Relaxed structures: GaAs0.8125Sb0.1875/Al0.75Ga0.25As on GaAs(001)

Each layer is strained to the substrate's lattice, and an alloy is one quasirandom cell.

A superlattice of the two layers (Al19As44Ga29Sb4), relaxed in r2SCAN:
96
Lattice="7.9917 0 0 0 7.9917 0 0 0 34.4639" pbc="T T T"
Ga 0 0.026 0.744
Ga 0 3.968 0.746
Ga 3.996 0 0.77
Ga 3.996 3.994 0.77
As 1.986 0.021 2.175
As 6.006 0.02 2.175
As 1.986 3.974 2.175
As 6.005 3.974 2.175
Ga 1.922 5.993 3.547
Ga 6.07 5.993 3.547
Ga 2.005 1.997 3.635
Ga 5.987 1.997 3.634
As 0 1.997 5.037
As 0 5.993 5.028
As 3.996 1.997 5.091
Sb 3.996 5.993 5.08
Ga 0 0.001 6.451
Ga 0 3.993 6.45
Ga 3.996 0.082 6.604
Ga 3.996 3.911 6.604
As 1.943 0.014 7.944
As 6.048 0.014 7.944
As 1.943 3.981 7.944
As 6.048 3.981 7.944
Ga 1.893 1.997 9.372
Ga 6.098 1.997 9.372
Ga 1.91 5.993 9.356
Ga 6.082 5.993 9.356
As 0 1.997 10.877
Sb 3.996 1.998 10.891
As 0 5.993 10.875
Sb 3.996 5.993 10.894
Ga 0 0.014 12.306
Ga 0 3.981 12.303
Ga 3.996 0 12.514
Ga 3.996 3.995 12.514
As 1.937 0.015 13.825
As 6.054 0.015 13.825
As 1.936 3.98 13.823
As 6.056 3.98 13.823
Ga 1.883 5.991 15.207
Ga 6.109 5.991 15.207
Ga 1.964 2 15.28
Ga 6.027 1.999 15.281
As 0 1.999 16.743
As 3.996 1.997 16.687
As 0 5.994 16.744
Sb 3.996 6.003 16.688
Al 0 0.005 18.159
Al 3.996 0.106 18.225
Ga 3.996 3.914 18.203
Al 0 3.992 18.159
As 1.982 0.019 19.611
As 6.009 0.019 19.61
As 1.984 3.979 19.608
As 6.007 3.978 19.607
Al 1.979 2 21.047
Al 6.013 2 21.047
Al 2.001 5.993 21.012
Al 5.99 5.993 21.011
As 3.996 1.998 22.439
As 3.997 5.994 22.435
As 7.99 5.993 22.433
As 0 2 22.477
Ga 3.997 0.001 23.864
Al 0.001 4.005 23.87
Ga 3.997 3.995 23.864
Al 0.001 7.983 23.87
As 1.998 4 25.287
As 5.995 4.002 25.288
As 1.999 7.988 25.288
As 5.994 7.985 25.288
Al 2.001 2 26.699
Ga 5.991 1.998 26.705
Al 2.002 5.993 26.707
Al 5.989 5.992 26.712
As 0.005 1.997 28.125
As 3.993 1.993 28.126
As 0 5.994 28.123
As 3.994 5.998 28.124
Ga 3.997 3.997 29.541
Al 7.99 3.996 29.542
Al 3.998 7.987 29.548
Al 7.991 7.99 29.546
As 1.997 3.998 30.965
As 5.994 3.999 30.967
As 2 7.988 30.965
As 5.993 7.986 30.967
Al 2.009 1.997 32.376
Al 5.982 1.997 32.376
Al 1.999 5.993 32.393
Al 5.993 5.993 32.394
As 0 1.999 33.764
As 3.996 1.997 33.807
As 0 5.991 33.813
As 3.995 5.993 33.813
